Relaxed structures from a DFT study of Si on Al's site at the coherent twin boundary on (111) in Al (Fm-3m)

They can include metastable forms, forms that only their symmetry keeps from distorting, and reference structures, such as a clean host or a free molecule. Many lattices were held, and may come from another functional. Learned potentials proposed many of the starting structures, and made any amorphous part.

A periodic cell with the fault and a point defect at one site (191 Al and 1 Si atoms), relaxed in r2SCAN:
192
Lattice="8.4618 -4.8854 0 0 9.7708 0 0 0 36.9409" pbc="T T T"
Al 5.641 -3.257 2.267
Al 1.41 -0.814 2.267
Al 4.231 -0.814 2.267
Al 7.051 -0.814 2.266
Al 0 1.628 2.267
Al 2.821 1.628 2.266
Al 5.641 1.628 2.267
Al 1.41 4.071 2.267
Al 4.231 4.071 2.267
Al 7.052 4.071 2.266
Al 0 6.514 2.267
Al 2.821 6.514 2.266
Al 7.052 -4.071 4.574
Al 2.821 -1.628 4.577
Al 5.641 -1.628 4.574
Al 1.412 0.815 4.573
Al 4.229 0.815 4.573
Al 7.051 0.814 4.574
Al 0.001 3.256 4.577
Al 2.821 3.255 4.573
Al 5.64 3.256 4.577
Al 1.411 5.699 4.574
Al 4.231 5.699 4.574
Al 0 8.143 4.574
Al 7.051 -2.442 6.874
Al 0.003 0.002 6.874
Al 2.821 0.004 6.884
Al 5.638 0.002 6.874
Al 8.461 0 6.874
Al 1.414 2.441 6.884
Al 4.227 2.441 6.884
Al 7.052 2.444 6.874
Al 2.821 4.882 6.874
Al 5.642 4.886 6.874
Al 1.411 7.327 6.874
Al 4.23 7.327 6.874
Al 5.641 -3.257 9.192
Al 1.419 -0.802 9.192
Al 4.222 -0.802 9.192
Al 7.051 -0.814 9.192
Al 0.014 1.63 9.192
Si 2.821 1.628 9.192
Al 5.627 1.63 9.192
Al 1.416 4.058 9.192
Al 4.225 4.058 9.192
Al 7.052 4.072 9.192
Al 0 6.514 9.192
Al 2.821 6.513 9.192
Al 7.051 -2.442 11.509
Al 0.003 0.002 11.509
Al 2.821 0.004 11.5
Al 5.638 0.002 11.509
Al 8.461 0 11.509
Al 1.414 2.441 11.5
Al 4.227 2.441 11.5
Al 7.052 2.444 11.509
Al 2.821 4.882 11.509
Al 5.642 4.886 11.509
Al 1.411 7.327 11.509
Al 4.23 7.327 11.509
Al 7.052 -4.071 13.809
Al 2.821 -1.628 13.806
Al 5.641 -1.628 13.809
Al 1.412 0.815 13.81
Al 4.229 0.815 13.81
Al 7.051 0.814 13.809
Al 0.001 3.256 13.806
Al 2.821 3.255 13.81
Al 5.64 3.256 13.806
Al 1.411 5.699 13.809
Al 4.231 5.699 13.809
Al 0 8.143 13.809
Al 5.641 -3.257 16.116
Al 1.41 -0.814 16.116
Al 4.231 -0.814 16.116
Al 7.051 -0.814 16.117
Al 0 1.628 16.116
Al 2.821 1.628 16.118
Al 5.641 1.628 16.116
Al 1.41 4.071 16.116
Al 4.231 4.071 16.116
Al 7.052 4.071 16.117
Al 0 6.514 16.116
Al 2.821 6.514 16.117
Al 4.231 -2.443 18.424
Al 7.051 -2.443 18.424
Al -0.001 0 18.422
Al 2.821 0 18.423
Al 5.642 0 18.422
Al 1.41 2.443 18.423
Al 4.231 2.443 18.423
Al 7.052 2.442 18.424
Al 0 4.886 18.424
Al 2.821 4.886 18.422
Al 5.641 4.886 18.424
Al 1.41 7.328 18.424
Al 7.051 -4.071 20.729
Al 2.821 -1.629 20.729
Al 5.642 -1.629 20.729
Al 1.41 0.814 20.728
Al 4.231 0.814 20.728
Al 7.052 0.814 20.729
Al -0.001 3.257 20.729
Al 2.821 3.258 20.728
Al 5.642 3.257 20.729
Al 1.41 5.7 20.729
Al 4.231 5.7 20.729
Al 0 8.142 20.729
Al 5.641 -3.257 23.036
Al 1.41 -0.815 23.036
Al 4.231 -0.815 23.036
Al 7.051 -0.814 23.036
Al -0.001 1.628 23.036
Al 2.821 1.628 23.037
Al 5.642 1.628 23.036
Al 1.41 4.072 23.036
Al 4.231 4.072 23.036
Al 7.052 4.071 23.036
Al 0 6.514 23.036
Al 2.821 6.514 23.036
Al 4.231 -2.443 25.339
Al 7.051 -2.443 25.339
Al -0.001 0 25.339
Al 2.821 0 25.339
Al 5.642 0 25.339
Al 1.41 2.443 25.339
Al 4.231 2.443 25.339
Al 7.052 2.443 25.339
Al 0 4.886 25.339
Al 2.821 4.886 25.339
Al 5.641 4.886 25.339
Al 1.41 7.328 25.339
Al 7.051 -4.071 27.662
Al 2.821 -1.629 27.662
Al 5.641 -1.629 27.662
Al 1.41 0.814 27.662
Al 4.231 0.814 27.662
Al 7.052 0.814 27.662
Al 0 3.257 27.662
Al 2.821 3.257 27.662
Al 5.641 3.257 27.662
Al 1.41 5.7 27.662
Al 4.231 5.7 27.662
Al 0 8.142 27.662
Al 4.231 -2.443 29.985
Al 7.051 -2.443 29.985
Al -0.001 0 29.985
Al 2.821 0 29.985
Al 5.642 0 29.985
Al 1.41 2.443 29.985
Al 4.231 2.443 29.985
Al 7.052 2.443 29.985
Al 0 4.886 29.985
Al 2.821 4.886 29.985
Al 5.641 4.886 29.985
Al 1.41 7.328 29.985
Al 5.641 -3.257 32.288
Al 1.41 -0.815 32.288
Al 4.231 -0.815 32.288
Al 7.051 -0.814 32.288
Al -0.001 1.628 32.288
Al 2.821 1.628 32.288
Al 5.642 1.628 32.288
Al 1.41 4.072 32.288
Al 4.231 4.072 32.288
Al 7.052 4.071 32.288
Al 0 6.514 32.288
Al 2.821 6.514 32.288
Al 7.051 -4.071 34.595
Al 2.821 -1.629 34.595
Al 5.642 -1.629 34.595
Al 1.41 0.814 34.596
Al 4.231 0.814 34.596
Al 7.052 0.814 34.595
Al -0.001 3.257 34.595
Al 2.821 3.258 34.596
Al 5.642 3.257 34.595
Al 1.41 5.7 34.595
Al 4.231 5.7 34.595
Al 0 8.142 34.595
Al 4.231 -2.443 36.901
Al 7.051 -2.443 36.901
Al -0.001 0 36.902
Al 2.821 0 36.902
Al 5.642 0 36.902
Al 1.41 2.443 36.902
Al 4.231 2.443 36.902
Al 7.052 2.442 36.901
Al 0 4.886 36.901
Al 2.821 4.886 36.902
Al 5.641 4.886 36.901
Al 1.41 7.328 36.901

A periodic cell with the fault and a point defect at one site (191 Al and 1 Si atoms), relaxed in r2SCAN:
192
Lattice="8.4618 -4.8854 0 0 9.7708 0 0 0 36.9409" pbc="T T T"
Al 5.641 -3.257 2.275
Al 1.408 -0.813 2.272
Al 4.229 -0.814 2.272
Al 7.052 -0.816 2.272
Al 0 1.626 2.272
Al 2.82 1.628 2.275
Al 5.642 1.63 2.272
Al 1.41 4.07 2.272
Al 4.233 4.072 2.272
Al 7.054 4.072 2.272
Al 0 6.514 2.275
Al 2.819 6.515 2.272
Al 7.056 -4.074 4.58
Al 2.817 -1.626 4.575
Al 5.641 -1.63 4.576
Al 1.406 0.811 4.58
Al 4.23 0.815 4.576
Al 7.053 0.815 4.576
Al 0 3.252 4.575
Al 2.821 3.256 4.576
Al 5.645 3.259 4.575
Al 1.409 5.7 4.576
Al 4.232 5.7 4.576
Al 0 8.148 4.58
Si 0 0 6.83
Al 7.058 -2.453 6.869
Al 4.232 -2.443 6.871
Al 2.808 -0.001 6.869
Al 5.641 0 6.87
Al 1.403 2.432 6.869
Al 4.23 2.442 6.871
Al 7.057 2.454 6.869
Al 0 4.886 6.871
Al 2.821 4.885 6.87
Al 5.654 4.885 6.869
Al 1.405 7.339 6.869
Al 5.646 -3.259 9.183
Al 1.4 -0.808 9.169
Al 4.23 -0.815 9.185
Al 7.053 -0.815 9.185
Al 0 1.617 9.169
Al 2.816 1.626 9.183
Al 5.641 1.63 9.185
Al 1.409 4.071 9.185
Al 4.232 4.07 9.185
Al 7.062 4.077 9.169
Al 0 6.519 9.183
Al 2.821 6.515 9.185
Al 4.233 -2.444 11.506
Al 7.054 -2.443 11.501
Al 0 0 11.496
Al 2.819 -0.002 11.501
Al 5.641 0 11.503
Al 1.408 2.442 11.501
Al 4.229 2.441 11.506
Al 7.051 2.445 11.501
Al 0 4.888 11.506
Al 2.821 4.885 11.503
Al 5.643 4.883 11.501
Al 1.411 7.331 11.501
Al 7.053 -4.072 13.805
Al 2.822 -1.629 13.805
Al 5.642 -1.629 13.807
Al 1.409 0.814 13.805
Al 4.23 0.814 13.807
Al 7.052 0.815 13.807
Al 0 3.258 13.805
Al 2.82 3.256 13.807
Al 5.64 3.256 13.805
Al 1.41 5.7 13.807
Al 4.232 5.699 13.807
Al 0 8.144 13.805
Al 5.641 -3.257 16.114
Al 1.411 -0.815 16.114
Al 4.232 -0.815 16.114
Al 7.051 -0.813 16.114
Al 0 1.629 16.114
Al 2.821 1.629 16.114
Al 5.64 1.628 16.114
Al 1.41 4.072 16.114
Al 4.23 4.071 16.114
Al 7.051 4.071 16.114
Al 0 6.514 16.114
Al 2.821 6.513 16.114
Al 4.231 -2.443 18.421
Al 7.051 -2.442 18.421
Al 0 0 18.419
Al 2.821 0 18.421
Al 5.641 0 18.421
Al 1.411 2.443 18.421
Al 4.231 2.443 18.421
Al 7.051 2.442 18.421
Al 0 4.885 18.421
Al 2.821 4.885 18.421
Al 5.641 4.885 18.421
Al 1.411 7.328 18.421
Al 7.051 -4.071 20.727
Al 2.821 -1.629 20.727
Al 5.641 -1.628 20.727
Al 1.41 0.814 20.727
Al 4.231 0.814 20.727
Al 7.051 0.814 20.727
Al 0 3.258 20.727
Al 2.821 3.257 20.727
Al 5.641 3.257 20.727
Al 1.41 5.699 20.727
Al 4.231 5.7 20.727
Al 0 8.142 20.727
Al 5.641 -3.257 23.036
Al 1.411 -0.814 23.037
Al 4.231 -0.815 23.036
Al 7.052 -0.814 23.036
Al 0 1.629 23.037
Al 2.821 1.629 23.036
Al 5.641 1.628 23.036
Al 1.41 4.072 23.036
Al 4.23 4.071 23.036
Al 7.051 4.071 23.037
Al 0 6.513 23.036
Al 2.821 6.514 23.036
Al 4.231 -2.443 25.34
Al 7.051 -2.442 25.34
Al 0 0 25.341
Al 2.821 0 25.34
Al 5.641 0 25.34
Al 1.411 2.443 25.34
Al 4.23 2.442 25.34
Al 7.051 2.442 25.34
Al 0 4.886 25.34
Al 2.821 4.885 25.34
Al 5.641 4.885 25.34
Al 1.411 7.328 25.34
Al 7.051 -4.071 27.665
Al 2.821 -1.629 27.665
Al 5.641 -1.628 27.665
Al 1.41 0.814 27.665
Al 4.231 0.814 27.665
Al 7.051 0.814 27.665
Al 0 3.258 27.665
Al 2.821 3.257 27.665
Al 5.64 3.256 27.665
Al 1.411 5.7 27.665
Al 4.231 5.699 27.665
Al 0 8.142 27.665
Al 4.231 -2.443 29.99
Al 7.051 -2.442 29.99
Al 0 0 29.99
Al 2.821 0 29.99
Al 5.641 0 29.99
Al 1.411 2.443 29.99
Al 4.231 2.443 29.99
Al 7.051 2.442 29.99
Al 0 4.885 29.99
Al 2.821 4.885 29.99
Al 5.64 4.885 29.99
Al 1.411 7.327 29.99
Al 5.641 -3.257 32.293
Al 1.411 -0.815 32.294
Al 4.232 -0.815 32.292
Al 7.051 -0.813 32.292
Al 0 1.629 32.294
Al 2.821 1.629 32.293
Al 5.64 1.628 32.292
Al 1.41 4.072 32.292
Al 4.23 4.071 32.292
Al 7.051 4.071 32.294
Al 0 6.514 32.293
Al 2.821 6.513 32.292
Al 7.051 -4.071 34.602
Al 2.821 -1.629 34.602
Al 5.641 -1.628 34.602
Al 1.411 0.815 34.602
Al 4.231 0.814 34.602
Al 7.051 0.814 34.602
Al 0 3.258 34.602
Al 2.821 3.257 34.602
Al 5.64 3.256 34.602
Al 1.41 5.7 34.602
Al 4.231 5.7 34.602
Al 0 8.141 34.602
Al 4.231 -2.443 36.907
Al 7.052 -2.443 36.908
Al 0 0 36.907
Al 2.821 0 36.908
Al 5.641 0 36.909
Al 1.41 2.443 36.908
Al 4.231 2.443 36.907
Al 7.051 2.443 36.908
Al 0 4.885 36.907
Al 2.821 4.885 36.909
Al 5.641 4.885 36.908
Al 1.411 7.328 36.908

A periodic cell with the fault and a point defect at one site (191 Al and 1 Si atoms), relaxed in r2SCAN:
192
Lattice="8.4618 -4.8854 0 0 9.7708 0 0 0 36.9409" pbc="T T T"
Al 5.642 -3.256 2.269
Al 1.41 -0.807 2.277
Al 4.226 -0.811 2.269
Al 7.051 -0.815 2.269
Al 0.006 1.625 2.277
Al 2.815 1.625 2.277
Al 5.641 1.629 2.269
Al 1.41 4.066 2.269
Al 4.231 4.07 2.269
Al 7.056 4.074 2.269
Al 0.001 6.514 2.269
Al 2.82 6.514 2.269
Al 7.063 -4.071 4.568
Al 2.814 -1.618 4.568
Al 5.64 -1.628 4.568
Si 1.41 0.814 4.574
Al 4.219 0.815 4.568
Al 7.051 0.814 4.567
Al 0.006 3.247 4.568
Al 2.815 3.247 4.568
Al 5.642 3.257 4.568
Al 1.41 5.699 4.568
Al 4.231 5.7 4.567
Al 0.006 8.152 4.568
Al 4.232 -2.442 6.863
Al 7.055 -2.445 6.863
Al 0.005 0.003 6.855
Al 2.815 0.003 6.855
Al 5.641 -0.001 6.863
Al 1.41 2.437 6.855
Al 4.227 2.44 6.863
Al 7.051 2.443 6.863
Al 0.001 4.886 6.863
Al 2.82 4.886 6.863
Al 5.641 4.885 6.863
Al 1.41 7.333 6.863
Al 5.642 -3.257 9.183
Al 1.41 -0.813 9.184
Al 4.231 -0.814 9.179
Al 7.052 -0.815 9.183
Al 0.001 1.628 9.184
Al 2.82 1.628 9.184
Al 5.64 1.629 9.183
Al 1.41 4.071 9.179
Al 4.231 4.07 9.183
Al 7.052 4.071 9.179
Al 0.001 6.515 9.183
Al 2.82 6.515 9.183
Al 4.231 -2.443 11.506
Al 7.051 -2.442 11.506
Al 0 0 11.507
Al 2.821 0 11.507
Al 5.641 0 11.506
Al 1.41 2.443 11.507
Al 4.231 2.443 11.506
Al 7.051 2.442 11.506
Al 0 4.886 11.506
Al 2.821 4.886 11.506
Al 5.641 4.886 11.506
Al 1.41 7.328 11.506
Al 7.051 -4.071 13.81
Al 2.82 -1.629 13.81
Al 5.641 -1.628 13.81
Al 1.41 0.814 13.811
Al 4.231 0.815 13.81
Al 7.051 0.814 13.81
Al 0 3.257 13.81
Al 2.821 3.257 13.81
Al 5.642 3.257 13.81
Al 1.41 5.699 13.81
Al 4.231 5.7 13.81
Al 0 8.142 13.81
Al 5.641 -3.257 16.119
Al 1.41 -0.815 16.117
Al 4.231 -0.814 16.118
Al 7.051 -0.814 16.119
Al -0.001 1.629 16.117
Al 2.821 1.629 16.117
Al 5.642 1.628 16.119
Al 1.41 4.071 16.118
Al 4.231 4.072 16.119
Al 7.051 4.071 16.118
Al 0 6.514 16.119
Al 2.821 6.514 16.119
Al 4.231 -2.443 18.424
Al 7.051 -2.442 18.423
Al 0 0 18.424
Al 2.821 0 18.424
Al 5.642 0 18.424
Al 1.41 2.443 18.424
Al 4.232 2.443 18.423
Al 7.051 2.442 18.424
Al 0 4.886 18.424
Al 2.821 4.886 18.424
Al 5.641 4.886 18.424
Al 1.41 7.327 18.423
Al 7.051 -4.071 20.73
Al 2.821 -1.629 20.73
Al 5.641 -1.628 20.73
Al 1.41 0.814 20.73
Al 4.231 0.814 20.73
Al 7.051 0.814 20.73
Al 0 3.257 20.73
Al 2.821 3.257 20.73
Al 5.641 3.257 20.73
Al 1.41 5.7 20.73
Al 4.231 5.7 20.73
Al 0 8.142 20.73
Al 5.641 -3.257 23.038
Al 1.41 -0.815 23.038
Al 4.231 -0.814 23.038
Al 7.051 -0.814 23.038
Al -0.001 1.629 23.038
Al 2.821 1.629 23.038
Al 5.641 1.629 23.038
Al 1.41 4.071 23.038
Al 4.231 4.071 23.038
Al 7.051 4.071 23.038
Al 0 6.514 23.038
Al 2.821 6.514 23.038
Al 4.231 -2.443 25.342
Al 7.051 -2.442 25.341
Al 0 0 25.341
Al 2.821 0 25.341
Al 5.642 0 25.342
Al 1.41 2.443 25.341
Al 4.232 2.443 25.341
Al 7.051 2.442 25.342
Al 0 4.886 25.342
Al 2.821 4.886 25.342
Al 5.641 4.885 25.342
Al 1.41 7.327 25.341
Al 7.051 -4.071 27.665
Al 2.821 -1.629 27.665
Al 5.641 -1.628 27.665
Al 1.41 0.814 27.665
Al 4.231 0.814 27.665
Al 7.051 0.814 27.665
Al 0 3.257 27.665
Al 2.821 3.257 27.665
Al 5.642 3.257 27.665
Al 1.41 5.699 27.665
Al 4.231 5.7 27.665
Al 0 8.142 27.665
Al 4.231 -2.443 29.988
Al 7.051 -2.443 29.988
Al -0.001 0 29.989
Al 2.821 0 29.989
Al 5.642 0 29.988
Al 1.41 2.443 29.989
Al 4.231 2.443 29.988
Al 7.051 2.442 29.988
Al 0 4.886 29.988
Al 2.821 4.886 29.988
Al 5.641 4.885 29.988
Al 1.41 7.328 29.988
Al 5.641 -3.257 32.291
Al 1.41 -0.815 32.292
Al 4.231 -0.815 32.293
Al 7.051 -0.814 32.291
Al 0 1.629 32.292
Al 2.821 1.629 32.292
Al 5.641 1.628 32.291
Al 1.41 4.072 32.293
Al 4.231 4.071 32.291
Al 7.051 4.071 32.293
Al 0 6.514 32.291
Al 2.821 6.514 32.291
Al 7.052 -4.071 34.6
Al 2.821 -1.628 34.6
Al 5.641 -1.628 34.599
Al 1.41 0.814 34.599
Al 4.231 0.814 34.6
Al 7.051 0.814 34.601
Al 0 3.257 34.6
Al 2.82 3.257 34.6
Al 5.642 3.257 34.599
Al 1.41 5.699 34.599
Al 4.231 5.7 34.601
Al 0 8.143 34.6
Al 4.23 -2.442 36.905
Al 7.053 -2.443 36.91
Al 0.002 0.001 36.905
Al 2.819 0.001 36.905
Al 5.64 0 36.905
Al 1.41 2.44 36.905
Al 4.23 2.442 36.91
Al 7.052 2.444 36.905
Al 0.001 4.884 36.905
Al 2.82 4.884 36.905
Al 5.642 4.885 36.905
Al 1.41 7.33 36.91

A periodic cell with the fault and a point defect at one site (191 Al and 1 Si atoms), relaxed in r2SCAN:
192
Lattice="8.4618 -4.8854 0 0 9.7708 0 0 0 36.9409" pbc="T T T"
Al 5.641 -3.257 2.261
Al 1.416 -0.803 2.261
Al 4.225 -0.803 2.261
Al 7.052 -0.814 2.261
Al 0.013 1.628 2.261
Si 2.821 1.628 2.261
Al 5.628 1.628 2.261
Al 1.417 4.06 2.261
Al 4.224 4.06 2.261
Al 7.051 4.071 2.261
Al 0 6.514 2.261
Al 2.821 6.514 2.261
Al 7.053 -4.072 4.561
Al 2.821 -1.623 4.561
Al 5.641 -1.627 4.561
Al 1.416 0.818 4.552
Al 4.225 0.818 4.552
Al 7.05 0.814 4.561
Al 0.004 3.254 4.561
Al 2.821 3.25 4.552
Al 5.637 3.254 4.561
Al 1.411 5.699 4.561
Al 4.23 5.699 4.561
Al 0 8.144 4.561
Al 4.23 -2.442 6.861
Al 7.053 -2.443 6.861
Al 0.002 0.001 6.857
Al 2.821 0.003 6.862
Al 5.64 0.001 6.857
Al 1.413 2.441 6.862
Al 4.229 2.441 6.862
Al 7.05 2.443 6.861
Al 0.001 4.885 6.861
Al 2.821 4.883 6.857
Al 5.641 4.885 6.861
Al 1.411 7.329 6.861
Al 5.641 -3.257 9.184
Al 1.41 -0.814 9.184
Al 4.231 -0.814 9.184
Al 7.051 -0.814 9.185
Al 0 1.628 9.184
Al 2.821 1.628 9.185
Al 5.641 1.628 9.184
Al 1.411 4.071 9.184
Al 4.231 4.071 9.184
Al 7.052 4.071 9.185
Al 0 6.514 9.184
Al 2.821 6.513 9.185
Al 4.231 -2.442 11.509
Al 7.052 -2.443 11.509
Al 0 0 11.508
Al 2.821 0 11.508
Al 5.641 0 11.508
Al 1.41 2.443 11.508
Al 4.231 2.443 11.508
Al 7.051 2.442 11.509
Al 0.001 4.885 11.509
Al 2.821 4.886 11.508
Al 5.641 4.885 11.509
Al 1.41 7.329 11.509
Al 7.051 -4.071 13.813
Al 2.821 -1.629 13.812
Al 5.642 -1.629 13.813
Al 1.41 0.814 13.812
Al 4.232 0.814 13.812
Al 7.052 0.814 13.813
Al 0 3.257 13.812
Al 2.821 3.258 13.812
Al 5.642 3.257 13.812
Al 1.41 5.7 13.813
Al 4.231 5.7 13.813
Al 0 8.142 13.813
Al 5.641 -3.257 16.119
Al 1.41 -0.815 16.12
Al 4.231 -0.815 16.12
Al 7.052 -0.814 16.12
Al -0.001 1.629 16.12
Al 2.821 1.628 16.121
Al 5.642 1.629 16.12
Al 1.41 4.072 16.12
Al 4.231 4.072 16.12
Al 7.051 4.071 16.12
Al 0 6.514 16.119
Al 2.821 6.514 16.12
Al 4.231 -2.443 18.425
Al 7.051 -2.443 18.425
Al 0 0 18.426
Al 2.821 0 18.426
Al 5.642 0 18.426
Al 1.41 2.443 18.426
Al 4.231 2.443 18.426
Al 7.052 2.443 18.425
Al 0 4.886 18.425
Al 2.821 4.886 18.426
Al 5.641 4.886 18.425
Al 1.41 7.328 18.425
Al 7.051 -4.071 20.731
Al 2.821 -1.629 20.731
Al 5.641 -1.629 20.731
Al 1.41 0.814 20.731
Al 4.231 0.814 20.731
Al 7.052 0.814 20.731
Al 0 3.257 20.731
Al 2.821 3.257 20.731
Al 5.641 3.257 20.731
Al 1.41 5.7 20.731
Al 4.231 5.7 20.731
Al 0 8.142 20.731
Al 5.641 -3.257 23.039
Al 1.41 -0.815 23.039
Al 4.231 -0.815 23.039
Al 7.052 -0.814 23.039
Al 0 1.628 23.039
Al 2.821 1.628 23.039
Al 5.642 1.628 23.039
Al 1.41 4.072 23.039
Al 4.231 4.072 23.039
Al 7.051 4.071 23.039
Al 0 6.514 23.039
Al 2.821 6.514 23.039
Al 4.232 -2.443 25.343
Al 7.051 -2.443 25.343
Al -0.001 0 25.343
Al 2.821 0 25.343
Al 5.642 0 25.343
Al 1.41 2.443 25.343
Al 4.231 2.443 25.343
Al 7.052 2.442 25.343
Al 0 4.886 25.343
Al 2.821 4.886 25.343
Al 5.641 4.886 25.343
Al 1.41 7.328 25.343
Al 7.051 -4.071 27.665
Al 2.821 -1.629 27.666
Al 5.642 -1.629 27.665
Al 1.409 0.814 27.667
Al 4.232 0.814 27.667
Al 7.052 0.814 27.665
Al 0 3.257 27.666
Al 2.821 3.258 27.667
Al 5.641 3.257 27.666
Al 1.41 5.7 27.665
Al 4.231 5.7 27.665
Al 0 8.142 27.665
Al 4.231 -2.443 29.989
Al 7.052 -2.443 29.989
Al -0.001 0 29.99
Al 2.821 0 29.99
Al 5.642 0 29.99
Al 1.41 2.443 29.99
Al 4.231 2.443 29.99
Al 7.051 2.443 29.989
Al 0 4.885 29.989
Al 2.821 4.886 29.99
Al 5.641 4.885 29.989
Al 1.41 7.328 29.989
Al 5.641 -3.257 32.294
Al 1.41 -0.814 32.294
Al 4.231 -0.814 32.294
Al 7.051 -0.814 32.292
Al 0.001 1.628 32.294
Al 2.821 1.628 32.293
Al 5.641 1.628 32.294
Al 1.411 4.071 32.294
Al 4.23 4.071 32.294
Al 7.052 4.071 32.292
Al 0 6.514 32.294
Al 2.821 6.513 32.292
Al 7.053 -4.071 34.601
Al 2.821 -1.627 34.605
Al 5.64 -1.627 34.601
Al 1.413 0.816 34.6
Al 4.229 0.816 34.6
Al 7.05 0.814 34.601
Al 0.002 3.256 34.605
Al 2.821 3.254 34.6
Al 5.64 3.256 34.605
Al 1.411 5.698 34.601
Al 4.23 5.698 34.601
Al 0.001 8.144 34.601
Al 4.23 -2.442 36.904
Al 7.053 -2.443 36.904
Al 0.004 0.002 36.904
Al 2.821 0.008 36.912
Al 5.637 0.002 36.904
Al 1.417 2.439 36.912
Al 4.224 2.439 36.912
Al 7.05 2.443 36.904
Al 0.001 4.884 36.904
Al 2.821 4.881 36.904
Al 5.641 4.884 36.904
Al 1.411 7.329 36.904

A periodic cell with the fault and a point defect at one site (191 Al and 1 Si atoms), relaxed in r2SCAN:
192
Lattice="8.4618 -4.8854 0 0 9.7708 0 0 0 36.9409" pbc="T T T"
Al 1.404 -0.811 2.247
Al 0 1.621 2.247
Al 7.058 4.075 2.247
Al 5.645 -3.259 2.254
Al 4.23 -0.815 2.254
Al 7.052 -0.815 2.254
Al 2.816 1.626 2.254
Al 5.641 1.629 2.254
Al 1.41 4.071 2.254
Al 4.232 4.071 2.254
Al 0 6.519 2.254
Al 2.821 6.515 2.254
Al 7.053 -4.072 4.56
Al 2.819 -1.628 4.556
Al 5.642 -1.629 4.56
Al 1.408 0.813 4.56
Al 4.23 0.814 4.56
Al 7.052 0.815 4.56
Al 0 3.255 4.556
Al 2.82 3.256 4.56
Al 5.643 3.258 4.556
Al 1.41 5.701 4.56
Al 4.232 5.7 4.56
Al 0 8.144 4.56
Al 4.231 -2.443 6.864
Al 7.051 -2.443 6.863
Al 0 0 6.864
Al 2.821 0 6.863
Al 5.641 0 6.863
Al 1.411 2.443 6.863
Al 4.231 2.443 6.864
Al 7.052 2.442 6.863
Al 0 4.886 6.864
Al 2.821 4.885 6.863
Al 5.641 4.886 6.863
Al 1.41 7.328 6.863
Al 5.641 -3.257 9.187
Al 1.411 -0.814 9.187
Al 4.231 -0.814 9.187
Al 7.051 -0.814 9.187
Al 0 1.629 9.187
Al 2.821 1.629 9.187
Al 5.641 1.628 9.187
Al 1.41 4.072 9.187
Al 4.231 4.071 9.187
Al 7.051 4.071 9.187
Al 0 6.513 9.187
Al 2.821 6.514 9.187
Al 4.231 -2.443 11.511
Al 7.051 -2.442 11.511
Al 0 0 11.51
Al 2.821 0 11.511
Al 5.641 0 11.511
Al 1.411 2.443 11.511
Al 4.231 2.443 11.511
Al 7.051 2.442 11.511
Al 0 4.886 11.511
Al 2.821 4.885 11.511
Al 5.641 4.885 11.511
Al 1.411 7.328 11.511
Al 7.052 -4.071 13.814
Al 2.821 -1.629 13.814
Al 5.641 -1.628 13.814
Al 1.41 0.814 13.814
Al 4.231 0.814 13.814
Al 7.052 0.814 13.814
Al 0 3.258 13.814
Al 2.821 3.257 13.814
Al 5.641 3.257 13.814
Al 1.41 5.699 13.814
Al 4.231 5.7 13.814
Al 0 8.142 13.814
Al 5.641 -3.257 16.121
Al 1.411 -0.814 16.122
Al 4.231 -0.814 16.121
Al 7.051 -0.814 16.121
Al 0 1.629 16.122
Al 2.821 1.629 16.121
Al 5.641 1.628 16.121
Al 1.411 4.071 16.121
Al 4.231 4.071 16.121
Al 7.051 4.071 16.122
Al 0 6.513 16.121
Al 2.82 6.514 16.121
Al 4.231 -2.443 18.427
Al 7.051 -2.442 18.427
Al 0 0 18.427
Al 2.821 0 18.427
Al 5.641 0 18.427
Al 1.41 2.443 18.427
Al 4.231 2.443 18.427
Al 7.051 2.442 18.427
Al 0 4.885 18.427
Al 2.821 4.885 18.427
Al 5.641 4.885 18.427
Al 1.41 7.328 18.427
Al 7.051 -4.071 20.732
Al 2.821 -1.629 20.732
Al 5.641 -1.628 20.733
Al 1.411 0.814 20.732
Al 4.231 0.814 20.733
Al 7.051 0.814 20.733
Al 0 3.258 20.732
Al 2.82 3.257 20.733
Al 5.641 3.257 20.732
Al 1.411 5.7 20.733
Al 4.231 5.699 20.733
Al 0 8.142 20.732
Al 5.641 -3.257 23.04
Al 1.41 -0.814 23.04
Al 4.231 -0.814 23.04
Al 7.052 -0.814 23.04
Al 0 1.628 23.04
Al 2.821 1.629 23.04
Al 5.641 1.628 23.04
Al 1.41 4.072 23.04
Al 4.231 4.071 23.04
Al 7.052 4.071 23.04
Al 0 6.513 23.04
Al 2.821 6.514 23.04
Al 4.231 -2.443 25.343
Al 7.051 -2.442 25.343
Al 0 0 25.344
Al 2.821 0 25.343
Al 5.641 0 25.343
Al 1.411 2.443 25.343
Al 4.231 2.443 25.343
Al 7.051 2.442 25.343
Al 0 4.885 25.343
Al 2.821 4.885 25.343
Al 5.641 4.885 25.343
Al 1.411 7.328 25.343
Al 7.051 -4.071 27.667
Al 2.821 -1.629 27.667
Al 5.641 -1.628 27.666
Al 1.411 0.814 27.667
Al 4.231 0.814 27.666
Al 7.051 0.814 27.666
Al 0 3.258 27.667
Al 2.821 3.257 27.666
Al 5.641 3.257 27.667
Al 1.41 5.699 27.666
Al 4.231 5.7 27.666
Al 0 8.142 27.667
Al 4.231 -2.443 29.99
Al 7.052 -2.442 29.991
Al 0 0 29.99
Al 2.821 0 29.991
Al 5.641 0 29.991
Al 1.41 2.443 29.991
Al 4.231 2.443 29.99
Al 7.051 2.443 29.991
Al 0 4.885 29.99
Al 2.821 4.885 29.991
Al 5.641 4.885 29.991
Al 1.411 7.328 29.991
Al 5.643 -3.258 32.298
Al 1.408 -0.813 32.294
Al 4.23 -0.814 32.294
Al 7.052 -0.815 32.294
Al 0 1.626 32.294
Al 2.819 1.628 32.298
Al 5.642 1.629 32.294
Al 1.41 4.07 32.294
Al 4.232 4.071 32.294
Al 7.053 4.072 32.294
Al 0 6.515 32.298
Al 2.82 6.515 32.294
Al 7.058 -4.075 34.607
Al 2.816 -1.626 34.6
Al 5.641 -1.629 34.599
Al 1.404 0.811 34.607
Al 4.23 0.815 34.599
Al 7.052 0.815 34.599
Al 0 3.252 34.6
Al 2.821 3.256 34.599
Al 5.645 3.259 34.6
Al 1.41 5.7 34.599
Al 4.232 5.7 34.599
Al 0 8.15 34.607
Al 7.057 -2.452 36.897
Al 4.231 -2.443 36.897
Si 0 0 36.897
Al 2.809 0 36.897
Al 5.641 0 36.897
Al 1.405 2.433 36.897
Al 4.231 2.443 36.897
Al 7.057 2.452 36.897
Al 0 4.885 36.897
Al 2.821 4.885 36.897
Al 5.652 4.885 36.897
Al 1.405 7.338 36.897
